Relaxed point defects in CsIr2Al9 (P4/mbm)

Each is one defect in a periodic cell, named by the atoms that it adds and removes. Nearby atoms may have rearranged, and its site needn't be the most stable one. Unless it was free, the lattice is the bulk crystal's, which may come from another functional.

One interstitial H atom (Al18Cs2HIr4), relaxed in r2SCAN with the lattice free:
25
Lattice="6.3399 -0.0114 0 -0.0114 6.3399 0 0 0 13.1004" pbc="T T T"
Al 3.131 3.129 0.071
Al 6.295 6.293 0.071
Al 0.904 2.192 1.408
Al 5.358 4.067 1.408
Al 4.111 0.933 1.451
Al 2.151 5.325 1.451
Ir 3.131 3.129 2.529
Ir 6.295 6.293 2.529
Al 2.133 0.963 3.362
Al 5.367 2.189 3.435
Al 0.896 4.069 3.435
Al 4.129 5.295 3.362
H 3.125 6.299 4.488
Cs 3.131 3.129 6.622
Cs 6.295 6.293 6.622
Al 2.184 0.912 9.809
Al 5.349 2.171 9.813
Al 0.914 4.087 9.813
Al 4.078 5.346 9.809
Ir 3.131 3.129 10.723
Ir 6.295 6.293 10.723
Al 4.098 0.921 11.794
Al 0.928 2.168 11.783
Al 5.335 4.09 11.783
Al 2.164 5.338 11.794
